Relaxed structures from a DFT study of the reaction Al-O + H2O → Al-OH + H-O of one molecule with one Al-O bond in amorphous Al2O3

They can include metastable forms, forms that only their symmetry keeps from distorting, and reference structures, such as a clean host or a free molecule. Many lattices were held, and may come from another functional. Learned potentials proposed many of the starting structures, and made any amorphous part.

A cell of the film with the gas or its products, at a minimum along the reaction's path (44 Al, 2 H and 67 O atoms), relaxed in r2SCAN+rVV10:
113
Lattice="10.4533 0.2593 -0.0187 0.2616 10.7563 0.1645 -0.0175 0.165 10.5289" pbc="T T T"
O 3.694 7.863 0.125
Al 1.917 8.171 0.364
O 1.546 9.899 0.423
O 0.358 1.406 0.511
O 4.774 4.068 0.499
Al 0.199 5.693 0.744
O 6.343 7.139 0.847
Al 2.016 0.694 0.949
O 0.517 4.03 0.983
Al 7.39 5.691 1.089
O 8.929 0.361 1.195
Al 8.233 9.546 1.159
O 2.542 2.475 1.306
Al 7.438 1.545 1.384
O 1.46 6.776 1.364
O 9.046 6.256 1.482
Al 4.741 7.527 1.562
O 6.909 10.664 1.832
O 8.677 2.877 1.937
H 3.697 2.313 2.006
Al 9.872 1.62 2.213
Al 1.432 3.399 2.304
Al 4.831 4.475 2.349
O 6.65 4.737 2.356
O 4.025 6.137 2.371
O 4.527 2.631 2.478
O 1.974 0.13 2.637
H 5.771 2.233 2.558
O 4.753 8.924 2.643
O 8.641 8.689 2.696
O 6.697 2.086 2.978
Al 9.272 7.022 3.093
O 0.621 2.185 3.196
Al 2.29 6.377 3.159
Al 5.92 10.191 3.162
Al 7.715 3.601 3.272
O 2.05 4.58 3.351
Al 3.352 9.754 3.642
O 4.378 0.374 3.658
O 9.265 0.73 3.675
O 0.461 6.712 3.71
O 2.422 8.186 3.684
Al 8.698 9.948 4.021
O 8.446 5.881 4.072
Al 4.559 2.122 4.241
O 4.703 4.156 4.167
Al 1.611 1.099 4.318
O 7.013 10.045 4.506
O 2.841 2.336 4.651
Al 0.927 8.068 4.713
O 8.29 3.12 4.867
Al 2.673 4.068 5.072
O 3.027 5.84 5.139
O 9.812 9.046 5.061
O 2.604 10.303 5.225
Al 9.129 1.575 5.334
Al 4.955 5.256 5.543
O 0.432 1.431 5.643
O 5.628 1.839 5.634
Al 7.975 6.161 5.704
O 6.657 4.991 5.811
O 4.962 7.022 6.032
O 7.625 7.795 6.062
Al 6.606 10.963 6.227
O 8.48 10.972 6.183
O 1.513 7.69 6.286
Al 3.181 7.042 6.431
O 5.204 9.798 6.365
Al 7.808 3.803 6.515
O 1.575 3.891 6.632
O 4.112 3.959 6.58
Al 8.763 9.164 6.602
Al 3.522 10.269 6.766
Al 6.018 8.249 6.866
Al 0.414 2.578 6.976
O 9.071 2.578 7.077
O 8.762 5.304 7.083
O 3.559 1.185 7.301
Al 5.03 2.311 7.324
O 3.345 8.543 7.56
Al 1.382 8.75 7.716
O 7.314 9.421 7.673
O 6.212 0.997 7.847
O 10.031 8.935 7.774
Al 2.89 4.35 7.893
O 1.914 10.396 7.859
O 6.894 3.445 8.022
O 3.223 6.083 8.034
Al 2.326 0.984 8.533
O 0.894 1.992 8.554
O 5.53 7.655 8.583
Al 8.259 2.453 8.812
O 4.537 3.179 8.865
Al 8.739 5.469 8.903
Al 3.804 7.502 8.935
Al 7.455 10.658 8.902
O 8.767 0.727 9.096
O 8.241 7.269 9.07
O 9.369 3.774 9.339
O 1.391 7.937 9.287
Al 9.9 7.982 9.263
O 2.156 3.91 9.473
O 10.285 6.226 9.564
Al 6.053 3.79 9.724
Al 6.796 7.94 9.714
Al 0.537 3.149 9.984
O 7.241 5.136 10.021
O 3.108 1.19 10.087
O 7.116 9.578 10.25
O 7.011 2.353 10.315
Al 3.492 3.078 10.336
Al 10.283 10.929 10.487
O 9.662 9.167 10.609

A cell of the film after the reaction (44 Al, 2 H and 67 O atoms), relaxed in r2SCAN+rVV10:
113
Lattice="10.4533 0.2593 -0.0187 0.2616 10.7563 0.1645 -0.0175 0.165 10.5289" pbc="T T T"
O 3.691 7.854 0.113
Al 1.918 8.183 0.347
O 4.678 4.221 0.395
O 1.613 9.927 0.38
O 0.344 1.449 0.52
Al 0.21 5.67 0.729
O 6.323 7.135 0.825
Al 2.006 0.747 0.986
O 0.519 4.008 1.007
Al 7.372 5.702 1.03
Al 8.278 9.643 1.178
O 2.662 2.518 1.404
O 1.448 6.78 1.352
O 9.036 6.219 1.457
Al 4.733 7.507 1.545
Al 6.803 1.955 1.623
O 9.502 10.874 1.61
H 4.108 2.198 1.764
O 8.42 2.88 2.047
O 7.029 10.881 1.962
O 5.009 2.467 2.082
Al 4.849 4.471 2.223
Al 9.669 1.646 2.264
Al 1.432 3.352 2.332
O 6.636 4.771 2.318
O 4.004 6.121 2.352
O 2.01 0.11 2.636
O 4.821 8.899 2.638
O 8.497 8.63 2.694
Al 2.269 6.365 3.132
Al 9.228 7 3.05
O 0.562 2.119 3.16
Al 5.982 10.155 3.171
O 1.931 4.591 3.386
O 6.648 2.285 3.533
Al 7.79 3.922 3.485
O 4.439 0.374 3.586
Al 3.397 9.749 3.619
O 0.399 6.766 3.693
O 2.439 8.174 3.651
O 9.068 0.847 3.801
Al 8.709 9.969 3.93
H 7.273 1.705 3.993
O 4.648 4.068 3.992
O 8.443 5.754 4.017
Al 4.764 2.124 4.089
Al 1.649 1.088 4.281
O 2.928 2.31 4.475
O 7.056 10.065 4.552
Al 0.935 8.107 4.682
O 8.495 3.199 4.966
Al 2.683 4.005 5.023
O 9.834 9.144 5.024
O 3.09 5.797 5.091
O 2.65 10.287 5.205
Al 4.939 5.194 5.425
Al 9.166 1.569 5.461
O 6.67 4.875 5.634
O 0.486 1.405 5.658
O 5.585 1.774 5.686
Al 7.944 6.125 5.677
O 5.019 6.95 6.019
O 7.65 7.779 6.023
O 1.535 7.654 6.236
Al 6.596 10.946 6.306
O 8.463 11.007 6.345
Al 3.213 6.994 6.4
O 5.219 9.759 6.384
O 4.126 3.923 6.486
O 1.614 3.841 6.607
Al 7.836 3.775 6.563
Al 8.765 9.186 6.586
Al 3.526 10.248 6.766
Al 6.027 8.21 6.875
Al 0.444 2.554 6.992
O 8.677 5.322 7.101
O 9.093 2.562 7.177
O 3.528 1.159 7.324
Al 4.988 2.276 7.318
O 3.355 8.498 7.527
Al 1.397 8.702 7.684
O 10.046 8.885 7.729
O 7.327 9.37 7.734
O 6.157 0.966 7.93
Al 2.934 4.301 7.875
O 1.92 10.351 7.854
O 6.849 3.429 8.017
O 3.247 6.043 8.001
Al 2.301 0.937 8.566
O 0.886 1.968 8.571
O 5.529 7.643 8.59
O 4.436 3.25 8.8
Al 8.188 2.478 8.944
Al 8.717 5.496 8.918
Al 3.794 7.468 8.925
Al 7.451 10.65 8.953
O 8.239 7.288 9.108
O 8.695 0.767 9.286
O 1.411 7.914 9.269
Al 9.908 7.982 9.251
O 9.319 3.801 9.395
O 2.091 3.938 9.456
O 10.283 6.222 9.552
Al 5.964 3.876 9.654
Al 6.79 7.987 9.721
Al 0.502 3.144 9.985
O 7.186 5.175 9.96
O 3.082 1.262 10.105
Al 3.422 3.137 10.331
O 7.078 9.617 10.343
O 6.855 2.482 10.387
O 9.671 9.168 10.571
Al 10.329 10.931 10.579

A cell of the film with the gas or its products, at a minimum along the reaction's path (44 Al, 2 H and 67 O atoms), relaxed in r2SCAN+rVV10:
113
Lattice="10.6139 0.2019 -0.0812 0.2051 10.4397 0.0817 -0.0817 0.0798 10.5084" pbc="T T T"
O 9.298 0.851 -0.034
O 5.592 1.691 0.206
O 2.91 5.929 0.282
Al 6.604 8.192 0.349
O 0.619 4.559 0.35
Al 4.982 3.357 0.65
Al 1.227 6.301 0.685
O 4.98 7.89 0.747
Al 0.091 1.506 0.801
O 8.592 5.132 0.827
O 1.845 2.132 0.93
O 5.519 5.099 0.945
Al 9.01 7.115 0.943
Al 0.689 8.898 0.86
O 6.895 9.911 0.917
O 9.561 8.859 1.198
Al 8.634 10.327 1.226
Al 4.264 6.439 1.266
O 3.599 0.196 1.557
Al 5.368 0.497 1.56
O 9.837 2.989 1.577
O 0.717 0.039 1.739
O 1.772 7.788 1.691
Al 7.076 5.187 1.839
O 10.416 6.473 1.791
O 7.406 7.23 1.848
Al 10.372 4.705 2.007
O 4.268 3.111 2.315
O 6.956 3.392 2.315
Al 2.492 2.928 2.427
O 8.49 0.943 2.512
Al 2.211 0.113 2.711
Al 8.586 2.747 2.804
O 1.303 4.092 2.918
O 3.802 6.584 3.011
O 5.93 1.016 3.152
Al 2.246 7.496 3.31
Al 5.656 2.765 3.408
O 9.325 4.447 3.524
O 2.346 1.619 3.611
O 6.864 5.622 3.597
Al 7.221 7.5 3.6
O 2.522 9.194 3.832
O 7.893 9.18 3.894
Al 7.609 0.549 4.038
O 1.285 6.329 4.175
O 5.738 8 4.413
O 8.149 2.294 4.484
Al 4.439 6.847 4.636
Al 1.054 4.571 4.676
Al 8.265 5.289 4.652
O 8.526 6.989 4.822
O 5.246 2.881 5.124
O 2.619 3.882 5.179
Al 8.981 8.625 5.248
Al 1.945 2.075 5.32
O 0.322 2.837 5.323
O 2.997 7.574 5.5
O 4.535 10.165 5.52
O 9.258 10.479 5.502
O 6.607 0.507 5.649
O 0.154 8.367 5.564
Al 2.965 9.399 5.634
O 1.497 0.311 5.717
Al 9.266 2.846 5.739
O 4.899 5.562 5.664
Al 1.245 6.984 5.847
Al 6.012 9.125 5.79
Al 4.999 1.306 5.968
Al 4.111 3.967 6.1
O 8.372 4.36 6.172
O 0.422 5.384 6.181
Al 0.235 10.018 6.277
O 3.304 1.941 6.497
O 7.7 8.902 6.69
Al 7.932 0.361 6.88
O 5.263 8.019 6.965
O 9.101 1.808 7.145
Al 5.2 6.187 7.352
O 2.977 9.413 7.65
O 5.133 1.05 7.734
O 1.403 7.139 7.671
O 4.46 4.53 7.774
O 6.966 6.161 7.807
Al 3.347 0.8 7.934
Al 8.108 4.813 7.874
Al 0.586 5.546 7.906
H 9.831 8.766 7.881
O 10.686 9.845 7.877
O 9.354 7.824 8.029
Al 7.544 7.853 8.272
O 7.528 0.651 8.597
O 1.82 4.533 8.575
O 9.662 5.334 8.568
Al 4.487 8.562 8.558
O 4.171 6.795 8.744
Al 1.377 8.644 8.682
H 9.824 7.572 8.875
Al 8.885 1.867 8.953
O 2.341 1.596 9.094
O 8.078 3.506 9.112
O 6.241 8.931 9.067
Al 3.405 5.192 9.172
Al 5.862 0.452 9.258
O 10.506 2.757 9.568
O 4.301 10.208 9.576
Al 1.737 3.181 9.802
O 7.91 7.509 10.02
O 0.445 7.565 10.013
Al 9.525 4.295 10.058
O 1.741 9.652 10.132
O 3.524 3.688 10.165
Al 2.723 0.456 10.443

A cell of the film after the reaction (44 Al, 2 H and 67 O atoms), relaxed in r2SCAN+rVV10:
113
Lattice="10.6139 0.2019 -0.0812 0.2051 10.4397 0.0817 -0.0817 0.0798 10.5084" pbc="T T T"
O 9.309 0.873 -0.007
O 5.603 1.689 0.205
O 2.9 5.945 0.266
Al 6.616 8.201 0.313
O 0.589 4.604 0.375
Al 5.019 3.347 0.671
O 4.998 7.87 0.723
Al 0.1 1.555 0.803
O 8.599 5.202 0.791
Al 1.21 6.277 0.78
O 5.512 5.121 0.909
Al 9.127 7.17 0.867
O 6.873 9.928 0.883
O 1.775 2.279 1.01
Al 0.632 8.898 0.963
Al 8.596 10.38 1.238
Al 4.263 6.446 1.27
O 9.535 8.93 1.354
O 3.551 0.154 1.472
Al 5.33 0.501 1.539
O 9.772 3.048 1.519
O 0.811 0.068 1.662
O 1.802 7.809 1.685
Al 7.084 5.259 1.797
O 7.438 7.254 1.798
O 10.413 6.491 1.928
Al 10.352 4.734 2.041
O 4.272 3.145 2.33
O 6.925 3.434 2.268
O 8.494 0.985 2.528
Al 2.495 2.99 2.457
Al 2.256 0.168 2.705
Al 8.543 2.788 2.779
O 1.29 4.14 2.954
O 3.802 6.601 3.019
O 5.929 1.03 3.126
Al 2.278 7.541 3.311
Al 5.667 2.773 3.412
O 9.298 4.436 3.526
Al 7.256 7.536 3.548
O 2.366 1.66 3.624
O 6.869 5.661 3.567
O 2.537 9.237 3.833
O 7.858 9.217 3.954
Al 7.648 0.59 4.085
O 1.314 6.387 4.189
O 5.755 8.001 4.357
O 8.103 2.361 4.466
Al 8.253 5.328 4.627
Al 4.466 6.866 4.647
Al 1.097 4.62 4.692
O 8.594 7.02 4.753
O 5.282 2.888 5.138
O 2.649 3.919 5.186
Al 1.963 2.122 5.34
Al 9.023 8.646 5.266
O 0.333 2.915 5.357
O 4.641 10.231 5.389
O 9.324 10.538 5.408
O 3.018 7.621 5.545
Al 3.053 9.497 5.628
O 1.511 0.375 5.712
O 6.701 0.525 5.728
Al 9.244 2.903 5.707
O 4.896 5.559 5.663
O 0.199 8.405 5.691
Al 6.105 9.159 5.705
Al 1.293 7.047 5.832
Al 5.086 1.315 6.007
Al 4.14 3.946 6.127
O 8.377 4.433 6.165
O 0.535 5.462 6.223
Al 0.254 10.097 6.296
O 3.337 2.008 6.528
O 7.79 8.898 6.676
Al 8.119 0.303 6.947
O 5.346 8.011 6.877
O 9.042 1.924 7.129
Al 5.228 6.212 7.322
O 3.199 9.572 7.461
O 5.146 1.102 7.785
O 4.527 4.552 7.803
O 10.295 10.107 7.842
Al 8.069 4.767 7.893
Al 0.597 5.413 7.93
O 6.977 6.171 7.858
O 1.4 7.194 7.865
Al 3.371 0.841 7.951
O 9.471 7.692 7.985
H 2.374 7.19 8.137
Al 7.623 7.898 8.237
Al 4.491 8.632 8.406
O 7.556 0.636 8.624
O 1.87 4.485 8.589
O 9.666 5.258 8.567
O 3.972 6.859 8.565
H 9.504 6.898 8.559
Al 0.303 8.49 8.8
Al 8.901 1.859 8.949
O 6.237 8.924 9.005
O 2.309 1.481 9.187
O 8.066 3.492 9.161
Al 3.451 5.159 9.194
Al 5.888 0.438 9.269
O 10.527 2.765 9.564
O 4.282 10.122 9.564
Al 1.788 3.118 9.848
O 7.963 7.623 9.989
O 1.443 9.467 9.97
Al 9.513 4.259 10.123
O 3.558 3.664 10.169
O 0.082 7.431 10.269
Al 2.805 10.556 10.428

A cell of the film after the gas was taken out (44 Al and 66 O atoms), relaxed in r2SCAN+rVV10:
110
Lattice="10.6139 0.2019 -0.0812 0.2051 10.4397 0.0817 -0.0817 0.0798 10.5084" pbc="T T T"
O 9.312 0.892 0.023
O 5.58 1.693 0.228
O 2.889 6.021 0.185
O 0.609 4.59 0.34
Al 6.632 8.214 0.335
Al 4.962 3.352 0.642
Al 1.197 6.305 0.7
Al 0.107 1.562 0.821
O 8.604 5.16 0.758
Al 9.12 7.177 0.77
O 5.025 7.862 0.773
O 5.521 5.087 0.92
O 6.88 9.928 0.943
O 1.828 2.21 0.952
Al 0.618 8.943 0.955
Al 4.258 6.424 1.225
O 9.519 8.92 1.319
Al 8.599 10.384 1.253
O 3.569 0.171 1.526
Al 5.343 0.5 1.586
O 9.832 2.993 1.62
O 0.775 0.073 1.726
O 1.753 7.813 1.651
Al 7.108 5.181 1.78
O 10.404 6.478 1.835
O 7.477 7.249 1.772
Al 10.361 4.714 2.018
O 4.281 3.107 2.324
O 6.981 3.378 2.308
Al 2.497 2.947 2.45
O 8.505 0.895 2.612
Al 2.246 0.109 2.733
Al 8.592 2.726 2.846
O 1.305 4.121 2.921
O 3.709 6.501 2.947
O 5.949 0.999 3.183
Al 2.209 7.487 3.26
Al 5.682 2.746 3.414
O 9.337 4.425 3.535
O 6.891 5.603 3.538
Al 7.204 7.447 3.539
O 2.355 1.62 3.611
O 2.544 9.154 3.825
Al 7.675 0.553 4.19
O 1.332 6.345 4.215
O 5.63 7.887 4.247
O 7.649 9.151 4.198
O 8.133 2.308 4.534
Al 8.269 5.271 4.627
Al 4.369 6.744 4.563
Al 1.077 4.577 4.683
O 8.552 6.975 4.752
O 5.315 2.833 5.149
O 2.645 3.868 5.141
Al 1.96 2.069 5.322
O 0.334 2.843 5.348
Al 9.032 8.554 5.346
O 4.632 10.214 5.323
O 9.317 10.455 5.444
Al 6.064 9.134 5.47
O 4.908 5.504 5.607
O 3.074 7.569 5.591
O 0.211 8.348 5.571
Al 3.064 9.438 5.609
O 1.522 0.307 5.685
Al 9.275 2.834 5.781
O 6.721 0.369 5.86
Al 1.312 7.002 5.891
Al 5.115 1.261 6.027
Al 4.12 3.883 6.099
O 8.392 4.376 6.168
O 0.493 5.395 6.199
Al 0.279 9.996 6.265
O 3.343 1.962 6.487
O 5.627 8.058 6.9
O 8.218 8.723 6.974
O 9.117 1.808 7.182
Al 8.408 10.597 7.153
Al 5.201 6.165 7.262
O 3.239 9.562 7.446
O 4.438 4.54 7.745
O 5.141 1.155 7.803
O 6.917 6.095 7.83
O 1.214 7.209 7.761
O 10.424 9.94 7.841
Al 3.368 0.856 7.95
Al 8.085 4.798 7.865
Al 0.553 5.54 7.921
Al 7.269 7.857 8.195
Al 4.46 8.642 8.441
O 9.607 5.423 8.538
O 1.804 4.544 8.566
O 4.147 6.866 8.565
O 7.551 0.635 8.686
Al 0.731 8.55 8.822
Al 8.88 1.884 8.984
O 2.29 1.571 9.12
O 8.083 3.521 9.109
Al 3.394 5.235 9.116
O 6.155 8.988 9.087
Al 5.857 0.48 9.284
O 10.496 2.799 9.58
O 4.237 10.209 9.572
Al 1.749 3.191 9.814
O 7.949 7.631 9.871
Al 9.526 4.342 10.022
O 3.519 3.738 10.148
O 1.558 9.573 10.055
O 0.105 7.513 10.165
Al 2.627 0.328 10.405

A cell of the film with the gas or its products, at a minimum along the reaction's path (44 Al, 2 H and 67 O atoms), relaxed in r2SCAN+rVV10:
113
Lattice="10.3617 -0.0377 0.2703 -0.0327 10.7038 -0.0019 0.276 0.0016 10.5799" pbc="T T T"
O 1.514 3.773 0.054
Al 4.899 2.106 0.528
Al 5.353 4.998 0.547
O 2.335 10.075 0.549
O 5.191 0.32 0.651
O 3.98 3.839 0.705
Al 1.903 7.442 0.812
O 9.811 9.726 0.778
Al 7.883 5.985 0.917
O 9.518 5.257 1.035
Al 4.557 7.958 0.972
O 6.777 4.572 1.59
O 1.996 5.82 1.55
O 4.97 6.368 1.575
O 7.486 0.534 1.707
O 10.111 1.348 1.84
Al 2.28 4.022 1.792
O 0.398 7.663 1.821
Al 0.262 5.841 2.12
O 2.398 2.08 2.226
O 2.991 8.299 2.222
Al 2.715 10.097 2.19
Al 5.953 10.486 2.249
O 5.395 2.378 2.299
O 7.613 7.037 2.321
O 5.51 8.715 2.358
Al 10.154 9.235 2.491
Al 8.579 1.323 2.721
O 0.635 4.142 2.717
O 4.117 0.219 2.948
Al 0.903 1.413 2.868
O 1.133 10.323 2.948
Al 6.632 3.495 2.95
Al 5.93 6.988 3.015
Al 3.865 2.184 3.212
O 8.306 3 3.271
O 3.42 4.009 3.362
O 9.004 8.758 3.734
O 9.724 5.956 4.011
Al 8.29 7.156 4.023
Al 3.154 7.875 3.953
O 4.501 6.758 4.118
O 6.369 10.591 4.052
O 8.992 0.447 4.175
Al 9.752 3.692 4.191
O 0.285 2.198 4.345
O 6.981 5.91 4.306
Al 3.449 5.347 4.456
O 2.085 6.556 4.521
O 6.122 3.492 4.712
Al 4.71 10.617 4.676
Al 7.905 9.808 4.751
O 4.149 1.679 4.901
O 3.259 9.388 4.853
Al 0.455 6.268 5.164
O 7.048 8.25 5.188
H 7.46 2.099 5.3
Al 7.09 4.756 5.56
O 8.751 4.153 5.724
Al 9.799 0.932 5.772
Al 4.77 3.046 5.812
O 0.777 10.464 5.932
O 7.924 1.664 6.035
O 3.88 4.596 6.001
O 0.708 4.787 6.097
O 10.046 7.516 6.198
Al 2.427 9.979 6.328
O 5.191 10.063 6.345
O 8.724 10.107 6.479
Al 6.008 8.415 6.635
H 7.736 2.175 6.863
Al 10.36 8.984 7.011
O 2.974 0.782 7.13
O 6.245 4.92 7.075
O 10.341 2.077 7.202
O 5.33 2.332 7.316
Al 9.558 3.723 7.309
O 4.81 7.322 7.268
Al 4.477 5.621 7.449
O 1.94 8.704 7.407
Al 4.876 0.584 7.616
Al 1.548 4.802 7.632
Al 1.528 1.719 7.71
O 2.706 6.027 7.995
O 7.192 8.436 7.999
O 7.984 3.172 8.133
O 2.321 3.275 8.066
Al 8.143 10.045 8.204
Al 6.182 3.62 8.364
O 6.522 0.22 8.48
O 9.694 9.114 8.615
Al 2.64 7.668 8.696
O 10.355 4.54 8.771
O 4.641 4.495 8.893
O 4.115 10.167 8.892
O 1.24 0.888 9.28
O 8.734 0.52 9.473
Al 7.135 7.439 9.452
Al 8.05 2.13 9.602
Al 3.268 3.526 9.641
Al 2.874 0.351 9.781
O 1.226 7.609 9.824
Al 5.637 10.099 9.781
O 3.818 1.847 9.894
O 6.433 2.768 10.014
O 6.811 5.783 10.015
Al 10.047 8.396 10.171
O 8.657 7.351 10.333
O 3.612 7.585 10.272
O 6.05 8.515 10.337
O 9.473 2.6 10.491
Al 10.456 4.036 10.506
Al 10.112 0.759 10.685

A cell of the film with the gas or its products, at a minimum along the reaction's path (44 Al, 2 H and 67 O atoms), relaxed in r2SCAN+rVV10:
113
Lattice="10.3617 -0.0377 0.2703 -0.0327 10.7038 -0.0019 0.276 0.0016 10.5799" pbc="T T T"
Al 4.902 2.182 0.517
Al 5.381 5.1 0.614
O 2.319 10.091 0.583
O 5.177 0.404 0.664
O 4.021 3.928 0.679
O 9.865 9.75 0.671
Al 1.895 7.502 0.803
Al 7.886 6.071 0.897
O 9.531 5.347 0.969
Al 4.555 7.97 1.035
O 6.823 4.599 1.548
O 2.02 5.873 1.527
Al 2.323 4.081 1.735
O 5.018 6.428 1.691
O 0.406 7.688 1.824
O 7.508 0.405 1.891
O 10.032 1.316 1.878
Al 0.292 5.851 2.046
O 2.436 2.147 2.12
Al 2.681 10.097 2.231
O 5.404 2.423 2.284
O 7.625 7.077 2.329
O 2.97 8.318 2.255
Al 5.842 10.584 2.269
O 5.455 8.815 2.379
Al 10.161 9.273 2.383
O 0.644 4.109 2.566
Al 8.539 1.359 2.831
Al 0.946 1.498 2.758
Al 6.639 3.573 2.942
O 1.086 10.392 2.923
O 4.036 0.288 2.955
Al 3.858 2.245 3.194
O 8.32 3.072 3.193
Al 5.989 7.194 3.185
O 3.402 4.062 3.331
O 8.998 8.822 3.622
O 9.787 5.858 3.94
Al 8.376 7.124 3.994
Al 3.155 7.908 3.987
O 6.244 -0.004 4.06
Al 9.761 3.745 4.078
O 0.332 2.241 4.24
O 4.501 6.801 4.168
O 7.155 5.81 4.32
O 8.805 0.599 4.399
Al 7.717 9.797 4.39
Al 3.476 5.379 4.451
O 2.082 6.589 4.527
O 6.086 3.489 4.663
O 6.785 8.178 4.745
Al 4.575 10.679 4.713
O 3.129 9.453 4.848
O 4.054 1.745 4.897
Al 0.46 6.27 5.109
Al 7.165 4.616 5.53
O 8.81 3.953 5.692
Al 9.938 1.118 5.754
Al 4.785 3.059 5.8
O 0.5 10.35 5.886
O 3.886 4.611 5.988
O 9.752 7.423 5.967
O 0.719 4.877 6.115
O 8.18 9.572 6.151
Al 2.201 9.927 6.328
O 5.183 10.063 6.321
H 8.04 10.588 6.319
Al 6.107 8.455 6.511
Al 9.84 8.949 6.731
O 0.21 2.271 6.841
O 8.487 0.927 7.012
O 6.303 4.82 7.022
O 2.867 0.727 7.057
O 4.987 7.277 7.136
H 8.101 1.796 7.282
O 5.317 2.28 7.286
Al 9.637 3.775 7.301
Al 4.571 5.625 7.404
O 2 8.61 7.381
Al 4.814 0.542 7.601
Al 1.634 4.849 7.611
Al 1.617 1.799 7.753
O 2.419 3.332 8.048
O 2.807 6.046 8.019
O 7.133 8.526 8.037
O 8.07 3.188 8.157
Al 6.209 3.557 8.317
Al 8.029 10.25 8.344
O 9.598 9.255 8.443
O 6.408 0.253 8.545
Al 2.654 7.681 8.709
O 4.718 4.495 8.837
O 10.429 4.596 8.752
O 4.025 10.203 8.913
O 1.236 0.965 9.305
Al 7.085 7.526 9.464
Al 3.338 3.607 9.61
O 8.619 0.581 9.702
Al 8.102 2.26 9.699
Al 2.849 0.412 9.848
O 1.214 7.66 9.797
Al 5.535 10.126 9.825
O 3.811 1.904 9.901
O 6.455 2.799 10.004
Al 10.044 8.478 10.008
O 6.792 5.888 10.053
O 8.656 7.45 10.273
O 3.618 7.611 10.299
O 6.013 8.572 10.39
O 9.568 2.674 10.512
Al 10.517 4.127 10.48
O 1.85 3.867 10.576
Al 10.112 0.812 10.716

A cell of the film after the reaction (44 Al, 2 H and 67 O atoms), relaxed in r2SCAN+rVV10:
113
Lattice="10.3617 -0.0377 0.2703 -0.0327 10.7038 -0.0019 0.276 0.0016 10.5799" pbc="T T T"
Al 4.925 2.133 0.497
O 5.246 0.346 0.585
Al 5.402 5.05 0.616
O 2.313 10.077 0.561
O 4.027 3.908 0.681
O 9.774 9.783 0.748
Al 1.916 7.552 0.757
Al 7.896 6.043 0.874
Al 4.629 7.949 0.905
O 9.556 5.368 1.012
O 2.024 5.906 1.494
O 6.842 4.58 1.57
O 5.028 6.42 1.638
O 7.519 0.553 1.773
Al 2.324 4.104 1.752
O 0.413 7.731 1.801
O 10.068 1.338 1.893
Al 0.315 5.907 2.082
O 2.43 2.151 2.162
O 2.998 8.316 2.216
Al 2.71 10.089 2.202
Al 5.936 10.568 2.216
O 5.418 2.4 2.261
O 7.617 7.094 2.275
O 5.514 8.805 2.256
Al 10.138 9.288 2.458
O 0.672 4.194 2.658
Al 8.566 1.338 2.841
Al 0.957 1.473 2.797
O 4.096 0.272 2.899
Al 6.658 3.529 2.943
O 1.121 10.376 2.94
Al 5.969 7.19 3.111
Al 3.881 2.247 3.176
O 8.334 3.048 3.242
O 3.446 4.07 3.312
O 8.987 8.786 3.717
Al 8.335 7.12 3.92
Al 3.124 7.891 3.932
O 9.774 5.964 3.981
O 6.303 10.657 4.027
Al 9.769 3.744 4.117
O 4.508 6.821 4.152
O 0.324 2.245 4.262
O 7.101 5.849 4.278
O 8.894 0.503 4.358
Al 3.486 5.374 4.441
O 2.091 6.559 4.496
Al 4.643 10.661 4.633
O 6.075 3.514 4.66
Al 7.783 9.785 4.665
O 6.753 8.205 4.828
O 3.141 9.447 4.782
O 4.103 1.717 4.872
Al 0.482 6.263 5.148
Al 7.123 4.682 5.523
O 8.773 4.032 5.693
Al 9.906 1.115 5.758
Al 4.791 3.046 5.804
O 3.835 4.582 5.983
O 0.579 10.448 5.962
O 0.718 4.807 6.086
O 10.024 7.427 6.251
Al 2.3 10.017 6.258
O 5.108 9.998 6.266
Al 5.819 8.273 6.447
O 8.376 9.485 6.43
O 8.358 1.115 6.767
H 8.015 8.597 6.826
O 0.174 2.278 6.879
O 6.2 4.896 6.992
O 2.926 0.766 7.074
H 8.095 1.98 7.139
Al 10.355 8.891 7.052
O 4.503 7.357 7.166
O 5.363 2.269 7.29
Al 9.613 3.803 7.292
O 1.847 8.706 7.325
Al 4.425 5.61 7.419
Al 4.878 0.512 7.555
Al 1.578 4.787 7.612
O 7.074 7.831 7.634
Al 1.596 1.777 7.756
Al 8.233 10.523 8.043
O 2.399 3.303 8.078
O 2.677 6.007 8.059
O 8.046 3.323 8.166
Al 6.192 3.625 8.313
O 6.512 0 8.375
Al 2.695 7.702 8.607
O 9.563 9.295 8.569
O 4.667 4.498 8.832
O 10.402 4.593 8.767
O 4.089 10.209 8.891
O 1.24 0.941 9.309
Al 7.166 7.366 9.297
O 8.698 0.739 9.524
Al 3.319 3.583 9.639
Al 8.129 2.38 9.693
Al 5.647 10.065 9.748
Al 2.874 0.389 9.824
O 1.246 7.774 9.755
O 3.809 1.887 9.928
O 6.44 2.79 9.97
O 6.826 5.779 10.027
Al 10.015 8.496 10.104
O 8.681 7.368 10.22
O 3.641 7.63 10.233
O 6.1 8.469 10.203
Al 10.527 4.158 10.506
O 9.55 2.735 10.593
O 1.843 3.851 10.615
Al 10.084 0.843 10.724
